Relaxed structures from a DFT study of these cases:
- the reaction O-H* + Hf(NMe2)4 → O-Hf(NMe2)3* + HNMe2 (Hf(NMe2)4 = tetrakis(dimethylamido)hafnium) at a full inhibitor layer of bis(dimethylamino)dimethylsilane (bound by SiMe2(NMe2)2 + H* → SiC4H12N* + C2H7N; 2.1 per nm²), less one molecule per cell, on amorphous SiO2 with 4.1 OH per nm²
- tetrakis(dimethylamido)hafnium adsorbed on a full inhibitor layer of bis(dimethylamino)dimethylsilane (bound by SiMe2(NMe2)2 + H* → SiC4H12N* + C2H7N; 2.1 per nm²), less one molecule per cell, on amorphous SiO2 with 4.1 OH per nm²
- the reaction O-[C4H12NSi]* + Hf(NMe2)4 → O-Hf(NMe2)3* + [C4H12NSi]NMe2 (Hf(NMe2)4 = tetrakis(dimethylamido)hafnium) at a full inhibitor layer of bis(dimethylamino)dimethylsilane (bound by SiMe2(NMe2)2 + H* → SiC4H12N* + C2H7N; 2.1 per nm²), less one molecule per cell, on amorphous SiO2 with 4.1 OH per nm²
- the reaction O-H* + Hf(NMe2)4 → O-Hf(NMe2)3* + HNMe2 (Hf(NMe2)4 = tetrakis(dimethylamido)hafnium) at a full inhibitor layer of bis(dimethylamino)dimethylsilane (bound by SiMe2(NMe2)2 + H* → SiC4H12N* + C2H7N; 2.1 per nm²) on amorphous SiO2 with 4.1 OH per nm²
- tetrakis(dimethylamido)hafnium adsorbed on a full inhibitor layer of bis(dimethylamino)dimethylsilane (bound by SiMe2(NMe2)2 + H* → SiC4H12N* + C2H7N; 2.1 per nm²) on amorphous SiO2 with 4.1 OH per nm²
- the reaction O-[C4H12NSi]* + Hf(NMe2)4 → O-Hf(NMe2)3* + [C4H12NSi]NMe2 (Hf(NMe2)4 = tetrakis(dimethylamido)hafnium) at a full inhibitor layer of bis(dimethylamino)dimethylsilane (bound by SiMe2(NMe2)2 + H* → SiC4H12N* + C2H7N; 2.1 per nm²) on amorphous SiO2 with 4.1 OH per nm²

They can include metastable forms and reference structures, such as a clean host or a free molecule. Learned potentials proposed many of the starting structures, and made any amorphous part.

A slab (C14H51HfN5O60Si31), relaxed in r2SCAN+rVV10 with the first 34 atoms held:
162
Lattice="12.0481 0 0 -0.1842 12.0409 0 0 0 30" pbc="T T F"
H 6.495 8.504 6
H 1.397 2.37 6.221
H 5.891 4.253 6.189
H 11.44 11.547 6.235
O 0.269 11.591 6.618
O 0.771 2.226 6.933
O 8.161 3.645 7.092
H 10.633 4.226 7.212
Si 6.606 3.958 7.436
Si 6.571 8.685 7.449
Si 0.771 0.764 7.654
O 7.192 10.182 7.744
H 2.94 4.14 7.884
Si 9.444 3.98 8.027
O 5.941 2.668 8.148
O 7.549 7.546 8.092
O 5.076 8.57 8.086
O 2.237 0.405 8.21
O 6.488 5.182 8.481
O 9.145 0.083 8.704
O 11.695 0.874 8.784
O 9.067 5.368 8.81
O 3.884 10.753 8.875
O 9.703 2.679 8.951
Si 7.654 6.183 8.968
Si 7.948 10.878 9.001
Si 3.326 0.06 9.346
Si 10.2 1.178 9.301
Si 4.285 9.267 9.312
O 8.806 9.659 9.647
O 2.968 8.441 9.835
O 6.863 11.426 10.101
O 5.329 9.28 10.562
O 2.308 11.819 10.685
Si 3.022 4.301 9.336
O 3.013 5.896 9.482
O 4.475 1.165 9.664
Si 5.371 2.515 9.667
O 4.393 3.749 9.991
O 1.816 3.605 10.168
O 7.316 6.46 10.523
Si 2.844 7.029 10.591
O 6.565 2.634 10.781
O 10.349 1.072 10.899
Si 9.192 9.48 11.216
O 1.407 6.796 11.312
O 10.678 10.014 11.459
O 11.753 3.244 11.56
O 4.127 7.045 11.598
Si 1.32 3.318 11.686
O 9.011 7.97 11.74
Si 7.095 11.494 11.704
O 9.091 3.152 11.849
Si 10.505 2.299 11.941
Si 4.969 8.411 11.924
O 7.98 0.858 12.016
Si 7.621 2.423 11.995
Si 7.666 7.089 11.965
Si 2.008 0.298 12.135
O 8.152 10.349 12.103
O 1.995 1.931 12.224
O 0.31 11.848 12.322
O 6.407 7.97 12.517
O 1.693 4.582 12.665
O 5.844 11.379 12.72
Si 1.162 6.127 12.779
Si 11.433 10.61 12.757
O 3.998 9.273 12.88
O 7.96 5.961 13.062
O 0.322 9.384 13.243
O 2.736 11.621 13.265
O 10.789 1.772 13.424
O 11.702 6.138 13.389
O 7.101 2.775 13.484
H 9.372 3.889 13.602
H 5.043 5.472 13.714
O 1.93 7.186 13.765
O 10.351 11.198 13.826
Si 3.371 10.299 13.969
Si 1.144 8.515 14.336
H 7.961 10.382 14.347
Si 5.942 11.35 14.378
Si 10.32 0.655 14.507
O 9.352 4.257 14.494
Si 8.574 5.682 14.539
H 5.052 3.945 14.59
C 4.816 5.007 14.678
O 8.751 0.988 14.761
H 3.74 5.101 14.832
O 7.137 10.373 14.846
Si 7.405 1.893 14.851
Si 11.278 6.551 14.936
O 9.681 6.814 14.938
O 2.284 9.512 14.894
O 4.555 10.76 14.946
O 6.212 0.807 14.952
H 5.912 8.14 15.167
O 0.017 7.937 15.347
O 7.437 5.613 15.663
O 11.159 0.701 15.852
O 11.707 5.424 15.984
Si 5.805 5.83 16.016
H 7.576 3.73 16.121
C 5.555 7.663 16.081
O 7.319 2.798 16.17
H 2.602 6.208 16.16
H 4.498 7.91 16.206
H 1.774 3.184 16.267
H 8.634 9.294 16.37
H 10.373 9.364 16.703
H 4.224 3.589 16.874
H 6.103 8.125 16.907
H 0.263 2.743 17.072
C 1.157 3.367 17.152
C 2.158 6.257 17.157
C 9.378 9.455 17.158
Si 0.663 5.151 17.267
H 1.894 7.299 17.348
H 2.302 10.814 17.258
H 1.82 0.408 17.371
N 5.539 5.087 17.531
H 7.112 10.805 17.609
H 9.088 1.855 17.668
Hf 10.81 11.97 17.699
C 4.8 3.864 17.758
H 9.953 5.855 17.783
N 9.211 10.747 17.806
H 2.942 5.974 17.863
H 9.281 8.628 17.878
C 1.733 11.496 17.904
H 1.722 3.044 18.03
H 5.465 3.025 17.997
H 9.953 3.294 18.208
N 0.425 10.958 18.235
H 0.967 8.913 18.251
C 7.892 10.904 18.377
C 9.611 2.299 18.525
H 6.88 6.405 18.473
H 4.096 3.989 18.592
C 6.334 5.482 18.676
N 11.813 5.503 18.691
C 10.447 5.97 18.749
H 2.334 11.682 18.805
H 7.79 11.884 18.846
H 7.072 4.709 18.94
C 0.503 9.674 18.895
N 10.714 1.462 18.963
H 10.395 7.032 19.032
H 7.696 10.141 19.146
H 11.553 9.319 19.163
H 8.858 2.431 19.316
H 9.868 5.404 19.492
H 5.702 5.652 19.558
H 11.823 3.019 19.841
H 1.099 9.731 19.817
H 1.475 5.246 19.887
C 0.477 5.689 19.938
C 11.434 2.021 20.081
H 0.595 6.753 20.193
H 0.225 1.377 20.349
H -0.053 5.205 20.769
H 10.787 2.123 20.965

A slab (C8H34N2O60Si31), relaxed in r2SCAN+rVV10 with the first 34 atoms held:
135
Lattice="12.0481 0 0 -0.1842 12.0409 0 0 0 27.5" pbc="T T F"
H 6.495 8.504 6
H 1.397 2.37 6.221
H 5.891 4.253 6.189
H 11.44 11.547 6.235
O 0.269 11.591 6.618
O 0.771 2.226 6.933
O 8.161 3.645 7.092
H 10.633 4.226 7.212
Si 6.606 3.958 7.436
Si 6.571 8.685 7.449
Si 0.771 0.764 7.654
O 7.192 10.182 7.743
H 2.94 4.14 7.884
Si 9.444 3.98 8.027
O 5.941 2.668 8.148
O 7.549 7.546 8.092
O 5.076 8.57 8.086
O 2.237 0.405 8.21
O 6.488 5.182 8.481
O 9.145 0.083 8.704
O 11.695 0.874 8.784
O 9.067 5.368 8.81
O 3.884 10.753 8.875
O 9.703 2.679 8.951
Si 7.654 6.183 8.968
Si 7.948 10.878 9
Si 3.326 0.06 9.347
Si 10.2 1.178 9.301
Si 4.285 9.267 9.312
O 8.806 9.659 9.647
O 2.968 8.441 9.835
O 6.863 11.426 10.101
O 5.329 9.28 10.562
O 2.308 11.819 10.685
Si 3.018 4.295 9.33
O 3.009 5.889 9.472
O 4.473 1.164 9.662
Si 5.365 2.515 9.663
O 4.388 3.748 9.991
O 1.811 3.581 10.144
O 7.318 6.455 10.525
Si 2.847 7.024 10.578
O 6.557 2.634 10.772
O 10.342 1.076 10.899
Si 9.186 9.486 11.224
O 1.401 6.801 11.282
O 11.742 3.254 11.541
O 10.659 10.032 11.521
O 4.13 7.036 11.584
Si 1.312 3.306 11.663
O 9.007 7.972 11.736
Si 7.086 11.493 11.707
O 9.069 3.159 11.838
Si 10.489 2.317 11.924
Si 4.967 8.403 11.92
O 7.964 0.861 12.022
Si 7.601 2.424 11.992
Si 7.666 7.09 11.965
Si 2.004 0.28 12.141
O 8.144 10.351 12.109
O 1.97 1.917 12.217
O 0.316 11.813 12.357
O 6.402 7.964 12.518
O 1.704 4.579 12.622
Si 1.165 6.121 12.742
O 5.839 11.365 12.725
Si 11.413 10.61 12.831
O 3.991 9.257 12.876
O 7.968 5.972 13.071
O 11.705 6.117 13.347
O 2.738 11.604 13.268
O 10.769 1.802 13.409
O 0.24 9.354 13.352
O 7.063 2.787 13.472
H 9.306 3.863 13.57
O 1.934 7.172 13.732
H 5 5.661 13.807
O 10.368 11.247 13.914
Si 3.366 10.276 13.973
Si 1.137 8.466 14.37
H 7.985 10.421 14.422
Si 5.937 11.343 14.385
Si 10.298 0.718 14.526
O 9.313 4.216 14.47
Si 8.574 5.662 14.542
H 4.808 4.141 14.676
O 8.725 1.025 14.757
Si 7.363 1.909 14.845
C 4.733 5.226 14.773
O 6.184 0.809 14.938
H 0.982 2.639 14.875
Si 11.308 6.449 14.92
O 2.282 9.48 14.893
O 7.14 10.392 14.882
O 4.554 10.735 14.946
H 3.691 5.493 14.961
O 9.718 6.744 14.965
H 2.36 3.71 15.143
H 6.026 8.237 15.321
O 0.084 7.786 15.402
C 1.595 3.116 15.643
O 7.434 5.6 15.667
O 11.156 0.854 15.864
O 11.71 5.223 15.86
H 7.482 3.756 16.1
Si 5.836 5.911 16.097
H 2.1 2.319 16.194
O 7.266 2.815 16.162
C 5.688 7.746 16.235
H 11.17 1.73 16.356
H 4.649 8.037 16.408
Si 0.516 4.143 16.743
H 4.138 3.729 16.946
H 6.287 8.159 17.049
H 9.705 4.252 17.1
N 11.391 3.052 17.465
N 5.565 5.128 17.59
H 2.226 5.72 17.588
C 4.809 3.907 17.786
H 5.463 3.032 17.886
C 10.095 3.596 17.875
H 9.38 2.783 18.018
C 1.444 5.101 18.036
H 0.862 1.787 18.209
C 11.943 2.189 18.515
H 7.007 6.334 18.535
H 0.763 5.766 18.574
H 11.274 1.342 18.686
H 4.199 3.985 18.694
C 6.436 5.421 18.712
H 10.165 4.163 18.814
H 1.924 4.448 18.766
H 7.153 4.606 18.889
H 0.022 2.726 19.464
H 5.857 5.56 19.634

A slab (C16H58HfN6O60Si31), relaxed in r2SCAN+rVV10 with the first 34 atoms held:
172
Lattice="12.0481 0 0 -0.1842 12.0409 0 0 0 30" pbc="T T F"
H 6.495 8.504 6
H 1.397 2.37 6.221
H 5.891 4.253 6.189
H 11.44 11.547 6.236
O 0.269 11.591 6.618
O 0.771 2.226 6.933
O 8.161 3.645 7.092
H 10.633 4.226 7.212
Si 6.606 3.958 7.436
Si 6.571 8.685 7.449
Si 0.771 0.764 7.654
O 7.192 10.182 7.744
H 2.94 4.14 7.884
Si 9.444 3.98 8.027
O 5.941 2.668 8.148
O 7.549 7.546 8.092
O 5.076 8.57 8.086
O 2.237 0.405 8.21
O 6.488 5.182 8.481
O 9.145 0.083 8.704
O 11.695 0.874 8.784
O 9.067 5.368 8.81
O 3.884 10.753 8.875
O 9.703 2.679 8.951
Si 7.654 6.183 8.968
Si 7.948 10.878 9.001
Si 3.326 0.06 9.346
Si 10.2 1.178 9.301
Si 4.285 9.267 9.312
O 8.806 9.659 9.647
O 2.968 8.441 9.835
O 6.863 11.426 10.101
O 5.329 9.28 10.562
O 2.308 11.819 10.685
Si 3.011 4.301 9.342
O 2.964 5.891 9.526
O 4.474 1.168 9.666
Si 5.371 2.518 9.67
O 4.392 3.755 9.988
O 1.81 3.576 10.16
O 7.301 6.462 10.517
Si 2.819 7.042 10.623
O 6.565 2.632 10.791
O 10.368 1.077 10.897
Si 9.207 9.465 11.208
O 1.397 6.831 11.387
O 10.705 9.979 11.425
O 11.764 3.257 11.604
O 4.117 7.058 11.614
Si 1.335 3.325 11.692
O 9.009 7.955 11.731
Si 7.119 11.488 11.704
O 9.107 3.153 11.846
Si 10.518 2.296 11.95
Si 4.964 8.423 11.925
O 8.006 0.853 12.008
Si 7.639 2.417 11.992
Si 7.651 7.094 11.956
Si 2.018 0.305 12.135
O 8.178 10.344 12.098
O 2.002 1.936 12.229
O 0.324 11.841 12.323
O 6.408 7.995 12.509
O 1.748 4.596 12.643
Si 11.463 10.578 12.721
O 5.886 11.372 12.742
Si 1.199 6.125 12.857
O 4.006 9.302 12.876
O 7.897 5.954 13.055
O 0.381 9.365 13.183
O 2.766 11.658 13.266
O 10.786 1.738 13.425
O 7.147 2.752 13.495
H 9.41 3.969 13.576
O 11.79 6.063 13.573
O 1.989 7.197 13.818
O 10.351 11.144 13.77
H 5.292 4.899 14.011
Si 3.395 10.334 13.969
Si 1.183 8.542 14.327
H 7.968 10.277 14.344
Si 5.988 11.335 14.4
Si 10.355 0.578 14.485
O 9.396 4.338 14.471
Si 8.59 5.754 14.511
O 8.813 0.963 14.813
O 9.656 6.951 14.78
H 5.667 7.959 14.808
Si 7.463 1.872 14.858
O 2.3 9.562 14.89
O 7.174 10.355 14.884
O 6.271 0.791 14.981
H 1.142 2.227 15.006
C 4.885 4.868 15.025
H 3.861 5.247 14.976
Si 11.237 6.644 15.04
O 4.582 10.776 14.952
H 0.098 3.654 15.087
H 1.854 3.824 15.158
H 4.85 3.819 15.326
O 0.048 8.02 15.344
C 1.013 3.206 15.473
O 7.507 5.647 15.696
O 11.303 0.47 15.759
C 5.536 7.728 15.866
H 7.679 3.739 16.047
Si 5.913 5.943 16.145
H 4.5 7.957 16.13
O 7.393 2.82 16.151
O 11.449 5.708 16.314
H 6.188 8.413 16.409
H 11.418 1.132 16.502
H 10.342 3.374 16.506
H 2.155 5.639 16.57
H 10.378 9.814 16.686
H 8.534 8.385 16.783
H 2.316 7.902 17.132
H 2.113 0.793 17.259
H 3.316 2.071 17.287
Si 1.005 2.967 17.308
H 3.27 4.458 17.278
H 9.506 2.069 17.366
C 10.278 2.838 17.453
C 2.468 5.167 17.504
H 5.618 3.487 17.569
C 2.365 1.752 17.723
C 8.875 7.959 17.737
C 10.699 9.447 17.672
H 11.779 9.574 17.728
N 11.559 2.21 17.782
N 5.71 5.577 17.806
H 8.535 6.923 17.762
N 10.314 8.063 17.871
H 1.941 9.406 17.973
C 2.15 8.334 18.119
H 9.976 3.539 18.232
N 1.308 4.523 18.16
H 2.882 5.928 18.163
Hf 11.579 6.478 18.204
C 5.688 4.236 18.355
H 5.678 7.587 18.432
H 10.23 10.103 18.424
H 8.354 8.503 18.543
H 8.769 5.175 18.716
H 3.096 8.266 18.677
H 2.534 1.574 18.785
C 5.681 6.582 18.85
N 1.065 7.674 18.806
H 10.705 0.642 18.883
H 6.594 4.016 18.936
C 11.454 1.431 19.011
H 4.83 4.116 19.031
H 0.355 0.956 19.254
H 4.778 6.466 19.467
H 6.545 6.496 19.52
C 1.651 4.277 19.574
H 2.568 3.684 19.683
C 9.171 5.199 19.732
N 10.579 5.536 19.752
H 11.142 2.054 19.86
H 0.694 9.409 19.959
H 0.832 3.759 20.072
H 1.815 5.236 20.074
C 0.792 8.319 20.08
H 8.986 4.207 20.176
H 8.573 5.926 20.305
H 11.898 7.966 20.511
H 1.589 8.135 20.817
C 11.041 5.524 21.126
H 0.038 5.824 21.208
H 10.954 4.519 21.571
H 10.451 6.205 21.761

A slab (C10H40HfN4O60Si30), relaxed in r2SCAN+rVV10 with the first 34 atoms held:
145
Lattice="12.0481 0 0 -0.1842 12.0409 0 0 0 30" pbc="T T F"
H 6.495 8.504 6
H 1.397 2.37 6.221
H 5.891 4.253 6.189
H 11.44 11.547 6.235
O 0.269 11.591 6.618
O 0.771 2.226 6.933
O 8.161 3.645 7.092
H 10.633 4.226 7.212
Si 6.606 3.958 7.436
Si 6.571 8.685 7.449
Si 0.771 0.764 7.654
O 7.192 10.182 7.744
H 2.94 4.14 7.884
Si 9.444 3.98 8.027
O 5.941 2.668 8.148
O 7.549 7.546 8.092
O 5.076 8.57 8.086
O 2.237 0.405 8.21
O 6.488 5.182 8.481
O 9.145 0.083 8.704
O 11.695 0.874 8.784
O 9.067 5.368 8.81
O 3.884 10.753 8.875
O 9.703 2.679 8.951
Si 7.654 6.183 8.968
Si 7.948 10.878 9.001
Si 3.326 0.06 9.346
Si 10.2 1.178 9.301
Si 4.285 9.267 9.312
O 8.806 9.659 9.647
O 2.968 8.441 9.835
O 6.863 11.426 10.101
O 5.329 9.28 10.562
O 2.308 11.819 10.685
Si 3.024 4.303 9.332
O 3.024 5.897 9.472
O 4.473 1.164 9.662
Si 5.369 2.513 9.664
O 4.391 3.746 9.992
O 1.814 3.61 10.159
O 7.317 6.459 10.523
Si 2.85 7.026 10.584
O 6.563 2.629 10.773
O 10.343 1.075 10.9
Si 9.191 9.483 11.219
O 1.409 6.792 11.292
O 11.746 3.248 11.541
O 10.666 10.036 11.486
O 4.131 7.041 11.592
Si 1.313 3.319 11.674
O 9.013 7.97 11.736
Si 7.091 11.487 11.707
O 9.077 3.155 11.844
Si 10.495 2.313 11.932
Si 4.97 8.408 11.923
O 7.97 0.854 12.024
Si 7.611 2.419 11.991
Si 7.67 7.089 11.964
Si 2.005 0.295 12.135
O 8.147 10.345 12.106
O 1.989 1.933 12.215
O 0.306 11.853 12.339
O 6.406 7.965 12.518
O 1.679 4.583 12.656
O 5.844 11.355 12.724
Si 1.15 6.133 12.759
Si 11.415 10.629 12.791
O 3.991 9.264 12.876
O 7.971 5.961 13.06
O 11.681 6.155 13.342
O 0.284 9.392 13.284
O 2.733 11.615 13.265
O 10.78 1.81 13.424
O 7.078 2.776 13.474
H 9.336 3.865 13.62
O 1.916 7.187 13.748
H 4.866 5.591 13.765
O 10.347 11.24 13.862
Si 3.364 10.287 13.969
Si 1.126 8.505 14.346
H 7.981 10.387 14.429
Si 5.942 11.328 14.384
Si 10.315 0.701 14.523
O 9.312 4.234 14.513
Si 8.557 5.676 14.546
H 4.947 4.025 14.564
C 4.721 5.082 14.722
O 8.745 1.019 14.774
Si 7.377 1.895 14.843
O 6.2 0.794 14.934
Si 11.285 6.512 14.914
O 2.276 9.501 14.892
O 7.132 10.362 14.882
O 4.55 10.742 14.945
H 1.474 3.183 14.951
H 3.661 5.171 14.978
O 9.686 6.775 14.961
H 1.677 1.436 15.135
H 5.838 8.152 15.164
O 0.025 7.887 15.36
O 7.393 5.621 15.646
C 1.778 2.4 15.653
O 11.165 0.756 15.863
H 2.842 2.537 15.882
O 11.781 5.343 15.885
Si 5.772 5.866 16.034
O 7.241 2.809 16.149
H 7.483 3.744 16.093
C 5.53 7.697 16.108
H 11.719 1.522 16.221
H 4.479 7.946 16.274
H 4.647 3.365 16.744
N 0.944 2.43 16.855
H 9.811 3.179 16.907
H 6.119 8.185 16.886
H 1.83 6.913 17.296
H 1.341 0.421 17.39
Hf 0.207 4.286 17.465
N 5.474 5.121 17.543
C 4.851 3.821 17.71
C 1.39 1.429 17.821
C 9.585 3.308 17.973
H 8.705 3.963 18.035
H 2.427 1.605 18.14
H 3.277 6.431 18.198
H 5.513 3.135 18.251
H 3.904 3.9 18.257
C 2.186 6.542 18.26
H 9.299 2.32 18.358
N 1.548 5.278 18.586
H 6.488 6.618 18.613
H 0.745 1.443 18.703
N 10.716 3.873 18.688
C 6.01 5.652 18.779
H 1.961 7.309 19.014
H 6.758 4.975 19.215
H 5.22 5.794 19.53
C 1.927 4.783 19.895
H 3.015 4.674 19.991
H 1.481 3.801 20.087
C 10.415 4.119 20.079
H 9.536 4.771 20.186
H 10.192 3.183 20.613
H 11.254 4.605 20.578
H 1.593 5.462 20.692
